Relaxed structures from a DFT study of AlMe3 adsorbed on α-quartz SiO2(0001) with 9.7 geminal silanols per nm²

They can include metastable forms and reference structures, such as a clean host or a free molecule. Learned potentials proposed many of the starting structures, and made any amorphous part.

A slab (AlC3H37O84Si35), relaxed in r2SCAN+rVV10 with the first 56 atoms held:
160
Lattice="12.8783 0 0 -6.4392 11.153 0 0 0 30" pbc="T T F"
O 4.898 0.035 5
H 0.004 0.703 5.009
O 0.299 1.628 5
H 8.283 2.296 5.009
O 8.578 3.221 5
H 3.683 3.89 5.009
O 3.978 4.815 5
H -0.916 5.483 5.009
O -0.621 6.408 5
H 7.363 7.076 5.009
O 7.658 8.001 5
H 2.764 8.669 5.009
O 3.058 9.595 5
H -1.836 10.263 5.009
H 6.634 0.006 5.192
H 2.035 1.599 5.192
H 10.314 3.192 5.192
H 5.714 4.786 5.192
H 1.115 6.379 5.192
H -3.485 7.972 5.192
H 4.794 9.565 5.192
O 7.541 0.274 5.441
O 2.942 1.867 5.441
O -1.658 3.46 5.441
O 6.621 5.053 5.441
O 2.022 6.647 5.441
O -2.578 8.24 5.441
O 5.701 9.833 5.441
Si 4.106 0.968 6.098
Si -0.493 2.562 6.098
Si 7.786 4.155 6.098
Si 3.187 5.748 6.098
Si -1.413 7.341 6.098
Si 6.866 8.935 6.098
Si 2.267 10.528 6.098
O 9.677 0.513 6.697
O 5.077 2.107 6.697
O 0.478 3.7 6.697
O 8.757 5.293 6.697
O 4.157 6.887 6.697
O -0.442 8.48 6.697
O -5.042 10.073 6.697
O -0.869 1.538 7.291
O 7.41 3.131 7.291
O 2.81 4.724 7.291
O -1.789 6.317 7.291
O 6.49 7.911 7.291
O 1.891 9.504 7.291
O -2.709 11.097 7.291
Si 10.744 0.739 7.89
Si 6.144 2.333 7.89
Si 1.545 3.926 7.89
Si -3.054 5.519 7.89
Si 5.224 7.113 7.89
Si 0.625 8.706 7.89
Si -3.974 10.299 7.89
O 6.605 0.91 8.489
O 2.02 2.517 8.511
O 10.288 4.094 8.479
O 5.693 5.691 8.479
O 1.104 7.286 8.476
O -3.498 8.885 8.498
O 4.798 10.469 8.462
O 10.071 1.565 9.1
O 5.46 3.164 9.094
O 0.858 4.772 9.09
O 9.163 6.358 9.102
O 4.535 7.942 9.089
O -0.052 9.536 9.101
O -4.658 11.139 9.09
Si 1.745 1.473 9.715
Si 10.021 3.063 9.695
Si 5.418 4.66 9.692
Si 0.833 6.266 9.698
Si -3.765 7.85 9.71
Si 4.496 9.443 9.67
Si -0.104 11.031 9.704
O 3.035 9.683 10.304
O 4.881 0.07 10.382
O 0.291 1.684 10.39
O 8.559 3.25 10.355
O 3.969 4.867 10.372
O -0.603 6.516 10.394
O 7.646 8.041 10.366
O 7.469 0.122 10.829
O -1.714 3.314 10.811
O 6.565 4.895 10.805
O 1.98 6.504 10.81
O -2.636 8.097 10.846
O 5.62 9.66 10.81
O 2.88 1.679 10.851
Si 2.351 10.595 11.449
Si 4.168 0.975 11.517
Si -0.421 2.633 11.491
Si 7.854 4.194 11.464
Si 3.269 5.813 11.483
Si -1.327 7.427 11.518
Si 6.915 8.972 11.466
O 9.852 0.54 11.96
O 0.648 3.725 12.001
O 8.942 5.276 11.952
O 4.342 6.902 11.989
O -4.899 10.075 11.963
O 5.231 2.051 12.064
O -0.299 8.525 12.1
O 1.956 9.711 12.737
O 3.696 0.094 12.796
O -0.893 1.818 12.803
O 7.395 3.378 12.777
O 2.813 4.99 12.793
O -1.799 6.551 12.79
O 6.489 8.158 12.792
Si 10.735 0.904 13.273
Si 6.174 2.465 13.317
Si 1.568 4.086 13.29
Si -3.065 5.666 13.26
Si 5.243 7.253 13.291
Si 0.727 8.844 13.322
Si -4.079 10.492 13.283
O 6.969 1.253 14.032
O 2.31 2.847 14.011
O 5.999 6.003 13.987
O 1.449 7.561 13.985
H -3.875 8.247 14.033
O 5.047 10.809 13.981
O -2.383 4.442 14.056
O 1.447 0.324 14.199
H 1.88 1.988 14.202
H 10.103 3.558 14.201
H 5.596 5.135 14.197
H 7.9 6.385 14.21
O 8.845 6.633 14.169
H 1.025 6.701 14.188
O -3.614 9.201 14.194
H 4.646 9.942 14.191
H 0.498 0.098 14.251
H 6.602 0.377 14.277
H 8.843 1.585 14.274
O 9.798 1.79 14.272
O 5.267 3.384 14.319
H -0.3 4.806 14.331
O 0.652 4.995 14.298
H 3.377 7.936 14.315
O 4.328 8.147 14.304
H 4.32 3.167 14.367
O -0.002 9.814 14.411
H -0.608 9.42 15.059
H -1.372 7.465 15.193
H 4.41 0.448 15.26
Al -3.058 9.326 16.108
C 4.022 0.046 16.202
C -1.644 7.908 16.158
H 3.229 0.726 16.527
H -2.077 7.08 16.732
H 7.78 7.868 16.738
H -0.71 8.157 16.675
H 7.337 9.574 16.773
H 4.836 0.146 16.928
C -4.739 8.867 17.01
H -4.64 8.87 18.1

A slab (AlC3H37O84Si35), relaxed in r2SCAN+rVV10 with the first 56 atoms held:
160
Lattice="12.8783 0 0 -6.4392 11.153 0 0 0 30" pbc="T T F"
O 4.898 0.035 5
H 0.004 0.703 5.009
O 0.299 1.628 5
H 8.283 2.296 5.009
O 8.578 3.221 5
H 3.683 3.89 5.009
O 3.978 4.815 5
H -0.916 5.483 5.009
O -0.621 6.408 5
H 7.363 7.076 5.009
O 7.658 8.001 5
H 2.764 8.669 5.009
O 3.058 9.595 5
H -1.836 10.263 5.009
H 6.634 0.006 5.192
H 2.035 1.599 5.192
H 10.314 3.192 5.192
H 5.714 4.786 5.192
H 1.115 6.379 5.192
H -3.485 7.972 5.192
H 4.794 9.565 5.192
O 7.541 0.274 5.441
O 2.942 1.867 5.441
O -1.658 3.46 5.441
O 6.621 5.053 5.441
O 2.022 6.647 5.441
O -2.578 8.24 5.441
O 5.701 9.833 5.441
Si 4.106 0.968 6.098
Si -0.493 2.562 6.098
Si 7.786 4.155 6.098
Si 3.187 5.748 6.098
Si -1.413 7.341 6.098
Si 6.866 8.935 6.098
Si 2.267 10.528 6.098
O 9.677 0.513 6.697
O 5.077 2.107 6.697
O 0.478 3.7 6.697
O 8.757 5.293 6.697
O 4.157 6.887 6.697
O -0.442 8.48 6.697
O -5.042 10.073 6.697
O -0.869 1.538 7.291
O 7.41 3.131 7.291
O 2.81 4.724 7.291
O -1.789 6.317 7.291
O 6.49 7.911 7.291
O 1.891 9.504 7.291
O -2.709 11.097 7.291
Si 10.744 0.739 7.89
Si 6.144 2.333 7.89
Si 1.545 3.926 7.89
Si -3.054 5.519 7.89
Si 5.224 7.113 7.89
Si 0.625 8.706 7.89
Si -3.974 10.299 7.89
O 6.618 0.913 8.482
O 2.02 2.507 8.488
O 10.295 4.095 8.477
O 5.683 5.691 8.491
O 1.103 7.288 8.483
O -3.502 8.877 8.482
O 4.785 10.475 8.486
O 10.057 1.57 9.092
O 5.467 3.168 9.098
O 0.867 4.765 9.094
O 9.151 6.352 9.098
O 4.547 7.949 9.095
O -0.052 9.543 9.096
O -4.649 11.13 9.097
Si 1.749 1.471 9.697
Si 10.015 3.066 9.689
Si 5.423 4.661 9.709
Si 0.835 6.259 9.7
Si -3.768 7.848 9.699
Si 4.51 9.443 9.698
Si -0.091 11.038 9.699
O 4.898 0.101 10.374
O 0.284 1.665 10.353
O 8.566 3.279 10.366
O 3.978 4.858 10.407
O -0.613 6.479 10.38
O 7.657 8.053 10.374
O 3.057 9.657 10.369
O 7.493 0.126 10.816
O 2.882 1.705 10.826
O -1.719 3.299 10.808
O 6.573 4.909 10.818
O 1.981 6.496 10.815
O -2.625 8.09 10.817
O 5.65 9.672 10.822
Si 4.186 1.029 11.493
Si -0.422 2.608 11.457
Si 7.869 4.222 11.481
Si 3.256 5.801 11.508
Si -1.323 7.42 11.488
Si 6.946 8.987 11.487
Si 2.352 10.595 11.48
O 0.657 3.71 11.94
O 9.862 0.531 11.996
O 5.248 2.127 12.007
O 8.949 5.309 11.984
O 4.32 6.884 12.041
O -0.268 8.525 11.998
O -4.865 10.082 11.996
O 3.743 0.176 12.793
O -0.851 1.795 12.785
O 7.421 3.393 12.792
O 2.762 4.974 12.81
O -1.771 6.579 12.793
O 6.499 8.151 12.795
O 1.901 9.754 12.785
Si 1.582 3.967 13.24
Si 10.78 0.89 13.285
Si 6.174 2.49 13.29
Si -3.008 5.658 13.273
Si 5.255 7.257 13.314
Si 0.631 8.897 13.297
Si -3.943 10.424 13.285
O 2.376 2.722 13.882
O -2.226 4.396 13.934
O 6.926 1.242 13.993
O 6.003 6.017 14.03
O 1.334 7.638 14.044
O -3.194 9.171 13.981
O 5.086 10.797 13.995
H -0.438 4.553 14.12
H 6.505 0.385 14.206
H 1.956 1.879 14.156
H 10.241 3.536 14.166
H -3.602 8.314 14.208
H 4.68 9.929 14.196
O 1.586 0.162 14.311
H 8.911 1.612 14.295
O 9.866 1.803 14.289
H 4.315 3.195 14.325
O 5.267 3.39 14.307
O 0.525 4.622 14.341
H 5.587 5.161 14.256
H 7.996 6.321 14.316
O 8.951 6.513 14.316
H 3.401 7.984 14.35
O 4.351 8.186 14.313
H -1.244 9.592 14.303
O -0.292 9.799 14.298
H -5.81 11.132 14.316
H 0.864 7.21 14.78
H 3.156 5.73 15.453
H -1.079 6.769 15.725
H 3.292 4.216 16.346
Al 0.793 4.961 16.267
C 2.758 5.171 16.308
C -0.288 6.629 16.474
H 0.236 7.587 16.579
H 0.505 2.433 16.694
H -1.067 3.227 16.739
C -0.015 3.34 17.025
H 3.071 5.729 17.197
H -0.827 6.509 17.421
H 0.008 3.322 18.119

A slab (AlC3H37O84Si35), relaxed in r2SCAN+rVV10 with the first 56 atoms held:
160
Lattice="12.8783 0 0 -6.4392 11.153 0 0 0 30" pbc="T T F"
O 4.898 0.035 5
H 0.004 0.703 5.009
O 0.299 1.628 5
H 8.283 2.296 5.009
O 8.578 3.221 5
H 3.683 3.89 5.009
O 3.978 4.815 5
H -0.916 5.483 5.009
O -0.621 6.408 5
H 7.363 7.076 5.009
O 7.658 8.001 5
H 2.764 8.669 5.009
O 3.058 9.595 5
H -1.836 10.263 5.009
H 6.634 0.006 5.192
H 2.035 1.599 5.192
H 10.314 3.192 5.192
H 5.714 4.786 5.192
H 1.115 6.379 5.192
H -3.485 7.972 5.192
H 4.794 9.565 5.192
O 7.541 0.274 5.441
O 2.942 1.867 5.441
O -1.658 3.46 5.441
O 6.621 5.053 5.441
O 2.022 6.647 5.441
O -2.578 8.24 5.441
O 5.701 9.833 5.441
Si 4.106 0.968 6.098
Si -0.493 2.562 6.098
Si 7.786 4.155 6.098
Si 3.187 5.748 6.098
Si -1.413 7.341 6.098
Si 6.866 8.935 6.098
Si 2.267 10.528 6.098
O 9.677 0.513 6.697
O 5.077 2.107 6.697
O 0.478 3.7 6.697
O 8.757 5.293 6.697
O 4.157 6.887 6.697
O -0.442 8.48 6.697
O -5.042 10.073 6.697
O -0.869 1.538 7.291
O 7.41 3.131 7.291
O 2.81 4.724 7.291
O -1.789 6.317 7.291
O 6.49 7.911 7.291
O 1.891 9.504 7.291
O -2.709 11.097 7.291
Si 10.744 0.739 7.89
Si 6.144 2.333 7.89
Si 1.545 3.926 7.89
Si -3.054 5.519 7.89
Si 5.224 7.113 7.89
Si 0.625 8.706 7.89
Si -3.974 10.299 7.89
O 6.623 0.913 8.476
O 2.021 2.512 8.498
O 10.317 4.096 8.461
O 5.685 5.69 8.489
O 1.1 7.297 8.511
O -3.51 8.874 8.479
O 4.775 10.47 8.48
O 10.055 1.569 9.088
O 5.467 3.163 9.101
O 0.861 4.766 9.09
O 9.151 6.345 9.1
O 4.54 7.944 9.095
O -0.062 9.552 9.09
O -4.635 11.138 9.102
Si 1.754 1.477 9.71
Si 10.015 3.07 9.67
Si 5.415 4.658 9.703
Si 0.825 6.253 9.714
Si -3.777 7.843 9.695
Si 4.499 9.44 9.693
Si -0.087 11.046 9.698
O 8.554 3.309 10.304
O 4.916 0.143 10.394
O 0.287 1.667 10.366
O 3.962 4.85 10.382
O -0.629 6.464 10.39
O 7.639 8.031 10.356
O 3.049 9.647 10.372
O 7.5 0.131 10.81
O 2.884 1.724 10.846
O -1.739 3.287 10.81
O 6.55 4.902 10.829
O -2.634 8.095 10.811
O 5.645 9.675 10.806
O 1.96 6.46 10.85
Si 7.87 4.221 11.449
Si 4.192 1.054 11.518
Si -0.444 2.598 11.466
Si 3.248 5.755 11.517
Si -1.341 7.413 11.491
Si 6.935 8.974 11.465
Si 2.349 10.594 11.483
O 9.861 0.529 11.988
O 0.62 3.701 11.963
O 8.933 5.32 11.96
O -0.271 8.505 12.001
O -4.856 10.056 11.953
O 5.221 2.152 12.099
O 4.311 6.831 12.064
O 7.476 3.338 12.736
O 3.72 0.179 12.791
O -0.87 1.785 12.793
O 2.776 4.874 12.795
O -1.814 6.598 12.803
O 6.475 8.158 12.777
O 1.893 9.77 12.793
Si 10.762 0.88 13.291
Si 6.247 2.471 13.322
Si 1.44 4.12 13.283
Si -3.063 5.684 13.272
Si 5.254 7.244 13.317
Si 0.648 8.867 13.291
Si -3.985 10.447 13.26
O 6.969 1.188 13.984
H 1.645 1.875 14.034
O -2.312 4.436 13.981
O 6.049 6.032 14.031
O 1.39 7.628 14.011
O 5.079 10.782 13.987
O -3.303 9.223 14.056
H 0.541 0.013 14.21
O 1.486 0.261 14.17
H 6.545 0.328 14.188
O 1.905 2.829 14.195
H 10.165 3.569 14.19
O 0.526 5.104 14.198
H 0.96 6.768 14.203
H -3.695 8.338 14.201
H 4.676 9.915 14.197
H 8.896 1.563 14.315
O 9.847 1.774 14.304
H -0.422 4.879 14.25
H 5.681 5.157 14.277
H 7.923 6.365 14.274
O 8.878 6.57 14.271
O 4.348 8.164 14.32
H -1.22 9.587 14.331
O -0.268 9.776 14.298
O 5.518 3.441 14.411
H 3.4 7.947 14.368
H 4.912 3.047 15.059
H 4.15 1.094 15.196
H 3.492 5.231 15.255
Al 2.464 2.957 16.108
C 3.879 1.54 16.16
C 3.101 4.832 16.197
H 2.307 5.513 16.518
H 3.446 0.715 16.737
H 0.425 1.499 16.743
H 4.814 1.791 16.674
H -0.018 3.204 16.779
H 3.914 4.935 16.925
C 0.785 2.497 17.014
H 0.887 2.5 18.104
